Relaxed structures: Fm-3m KH(100) on Fm-3m SrSe(100)

5 cells of KH(100) on 4 of SrSe(100), with [031] along [011]; the film is strained by −0.6% and −0.6% in the plane and +0.3% along its normal. The learned potential PET-MAD placed the film on the substrate, for up to three pairs of terminations. DFT then relaxed up to 6 Å on each side of the interface, with the rest of the substrate held and the rest of the film rigid, and the same atoms of each slab alone.

The interface (35 H, 35 K, 24 Se and 24 Sr atoms), relaxed in r2SCAN+rVV10:
118
Lattice="8.8405 0 0 0 8.8405 0 0 0 50.4" pbc="T T F"
Se 0.001 0.004 7.439
Se 4.421 0.004 7.439
Se 0.001 4.425 7.439
Se 4.421 4.425 7.439
Sr 2.212 2.214 7.52
Sr 6.632 2.214 7.52
Sr 2.212 6.634 7.52
Sr 6.632 6.634 7.52
Sr 0.005 0.005 10.558
Sr 4.425 0.005 10.558
Se 2.211 2.214 10.583
Se 6.631 2.214 10.583
Sr 0.005 4.425 10.558
Sr 4.425 4.425 10.558
Se 2.211 6.634 10.583
Se 6.631 6.634 10.583
Se 0 0 13.694
Se 4.42 0 13.694
Sr 2.21 2.21 13.694
Sr 6.63 2.21 13.694
Se 0 4.42 13.694
Se 4.42 4.42 13.694
Sr 2.21 6.63 13.694
Sr 6.63 6.63 13.694
Sr 0 0 16.819
Sr 4.42 0 16.819
Se 2.21 2.21 16.819
Se 6.63 2.21 16.819
Sr 0 4.42 16.819
Sr 4.42 4.42 16.819
Se 2.21 6.63 16.819
Se 6.63 6.63 16.819
Sr 2.21 2.208 19.872
Se 4.425 4.428 19.937
Se 8.83 4.424 19.937
Se 4.428 8.833 19.937
Se 8.833 8.83 19.936
Sr 6.629 2.208 19.958
Sr 2.208 6.629 19.958
Sr 6.63 6.628 19.991
Se 2.208 2.206 22.867
Sr 0.086 0.011 23.033
Sr 4.405 0.085 23.036
Sr 0.011 4.325 23.035
Sr 4.327 4.406 23.036
Se 6.627 2.207 23.131
Se 2.204 6.627 23.13
Se 6.63 6.627 23.247
H 3.805 4.385 25.65
H 0.6 0.029 25.663
H 4.377 0.604 25.654
H 0.022 3.81 25.66
K 6.928 0.346 26.041
K 2.203 2.211 25.983
K 6.306 4.079 26.044
K 0.299 6.323 26.031
K 4.036 6.942 26.048
H 6.592 6.636 26.685
K 4.769 1.248 28.839
K 8.466 3.164 28.834
K 3.147 4.781 28.837
K 1.238 8.476 28.833
H 7.44 0.549 28.882
H 2.196 2.208 28.906
H 5.788 3.866 28.881
H 0.529 5.804 28.876
H 3.847 7.454 28.888
K 6.61 6.629 29.099
K 7.497 0.439 31.706
H 4.845 1.323 31.706
K 2.193 2.207 31.706
H 8.381 3.091 31.706
K 5.729 3.975 31.706
H 3.077 4.859 31.706
K 0.425 5.743 31.706
H 6.613 6.627 31.706
K 3.961 7.511 31.706
H 1.309 8.395 31.706
H 7.497 0.439 34.526
K 4.845 1.323 34.526
H 2.193 2.207 34.526
K 8.381 3.091 34.526
H 5.729 3.975 34.526
K 3.077 4.859 34.526
H 0.425 5.743 34.526
K 6.613 6.627 34.526
H 3.961 7.511 34.526
K 1.309 8.395 34.526
K 7.497 0.439 37.346
H 4.845 1.323 37.346
K 2.193 2.207 37.346
H 8.381 3.091 37.346
K 5.729 3.975 37.346
H 3.077 4.859 37.346
K 0.425 5.743 37.346
H 6.613 6.627 37.346
K 3.961 7.511 37.346
H 1.309 8.395 37.346
H 7.496 0.442 40.161
K 4.854 1.331 40.158
H 2.192 2.21 40.161
K 8.39 3.099 40.158
H 5.728 3.978 40.161
K 3.086 4.867 40.158
H 0.424 5.746 40.161
K 6.622 6.635 40.158
H 3.96 7.514 40.161
K 1.318 8.403 40.158
H 4.838 1.321 42.93
H 8.374 3.089 42.93
H 3.07 4.857 42.93
H 6.606 6.625 42.93
H 1.302 8.393 42.93
K 7.495 0.439 42.978
K 2.191 2.207 42.978
K 5.727 3.975 42.978
K 0.423 5.743 42.978
K 3.959 7.512 42.978

The strained slab of Fm-3m KH(100) alone (35 H and 35 K atoms), relaxed in r2SCAN+rVV10:
70
Lattice="8.8405 0 0 0 8.8405 0 0 0 30.24" pbc="T T F"
K 7.494 0.439 6.678
H 4.833 1.317 6.722
K 2.191 2.205 6.671
H 8.367 3.08 6.725
K 5.728 3.972 6.681
H 3.063 4.851 6.722
K 0.422 5.741 6.673
H 6.599 6.618 6.72
K 3.96 7.511 6.672
H 1.297 8.385 6.715
H 7.481 0.422 9.494
K 4.838 1.317 9.505
H 2.18 2.197 9.493
K 8.379 3.082 9.507
H 5.716 3.963 9.5
K 3.068 4.854 9.503
H 0.408 5.731 9.496
K 6.603 6.618 9.5
H 3.942 7.501 9.493
K 1.301 8.389 9.498
K 7.496 0.437 12.297
H 4.844 1.321 12.297
K 2.192 2.205 12.297
H 8.38 3.09 12.297
K 5.728 3.974 12.297
H 3.075 4.858 12.297
K 0.423 5.742 12.297
H 6.612 6.626 12.297
K 3.96 7.51 12.297
H 1.307 8.394 12.297
H 7.496 0.437 15.117
K 4.844 1.321 15.117
H 2.192 2.205 15.117
K 8.38 3.09 15.117
H 5.728 3.974 15.117
K 3.075 4.858 15.117
H 0.423 5.742 15.117
K 6.612 6.626 15.117
H 3.96 7.51 15.117
K 1.307 8.394 15.117
K 7.496 0.437 17.937
H 4.844 1.321 17.937
K 2.192 2.205 17.937
H 8.38 3.09 17.937
K 5.728 3.974 17.937
H 3.075 4.858 17.937
K 0.423 5.742 17.937
H 6.612 6.626 17.937
K 3.96 7.51 17.937
H 1.307 8.394 17.937
K 4.853 1.329 20.75
K 8.389 3.097 20.75
K 3.084 4.865 20.75
K 6.621 6.634 20.75
K 1.316 8.402 20.75
H 7.495 0.44 20.752
H 2.191 2.209 20.752
H 5.727 3.977 20.752
H 0.422 5.745 20.752
H 3.959 7.513 20.752
H 4.837 1.319 23.521
H 8.373 3.087 23.521
H 3.069 4.856 23.521
H 6.605 6.624 23.521
H 1.301 8.392 23.521
K 7.494 0.438 23.57
K 2.19 2.206 23.57
K 5.726 3.974 23.57
K 0.422 5.742 23.57
K 3.958 7.51 23.57
